Relaxed structures: Fm-3m Cu(100) on Cmcm CaSO4(010)

8 cells of Cu(100) on 1 of CaSO4(010), with [010] along [100]; the film is strained by −2.4% and −2.7% in the plane and +3.1% along its normal. The learned potential PET-MAD placed the film on the substrate, for up to three pairs of terminations. DFT then relaxed up to 6 Å on each side of the interface, with the rest of the substrate held and the rest of the film rigid, and the same atoms of each slab alone.

The strained slab of Fm-3m Cu(100) alone (Cu56), relaxed in r2SCAN+rVV10:
56
Lattice="6.9452 0 0 0 6.9712 0 0 0 24" pbc="T T F"
Cu 0.056 0.004 6.488
Cu 3.528 0.004 6.488
Cu 1.792 1.747 6.488
Cu 5.265 1.747 6.488
Cu 0.056 3.49 6.488
Cu 3.528 3.49 6.488
Cu 1.792 5.233 6.488
Cu 5.265 5.233 6.488
Cu 1.792 0.004 8.289
Cu 5.265 0.004 8.289
Cu 0.056 1.747 8.289
Cu 3.528 1.747 8.289
Cu 1.792 3.49 8.289
Cu 5.265 3.49 8.289
Cu 0.056 5.233 8.289
Cu 3.528 5.233 8.289
Cu 0.056 0.004 10.147
Cu 3.529 0.004 10.147
Cu 1.792 1.747 10.147
Cu 5.265 1.747 10.147
Cu 0.056 3.49 10.147
Cu 3.529 3.49 10.147
Cu 1.792 5.233 10.147
Cu 5.265 5.233 10.147
Cu 1.793 0.004 11.999
Cu 5.266 0.004 11.999
Cu 0.057 1.747 11.999
Cu 3.529 1.747 11.999
Cu 1.793 3.49 11.999
Cu 5.266 3.49 11.999
Cu 0.057 5.233 11.999
Cu 3.529 5.233 11.999
Cu 0.057 0.005 13.812
Cu 3.529 0.005 13.812
Cu 1.793 1.748 13.812
Cu 5.266 1.748 13.812
Cu 0.057 3.491 13.812
Cu 3.529 3.491 13.812
Cu 1.793 5.234 13.812
Cu 5.266 5.234 13.812
Cu 1.791 0.004 15.64
Cu 5.263 0.004 15.64
Cu 0.055 1.746 15.64
Cu 3.527 1.746 15.64
Cu 1.791 3.489 15.64
Cu 5.263 3.489 15.64
Cu 0.055 5.232 15.64
Cu 3.527 5.232 15.64
Cu 0.055 0.003 17.419
Cu 3.527 0.003 17.419
Cu 1.791 1.746 17.419
Cu 5.263 1.746 17.419
Cu 0.055 3.489 17.419
Cu 3.527 3.489 17.419
Cu 1.791 5.231 17.419
Cu 5.263 5.231 17.419
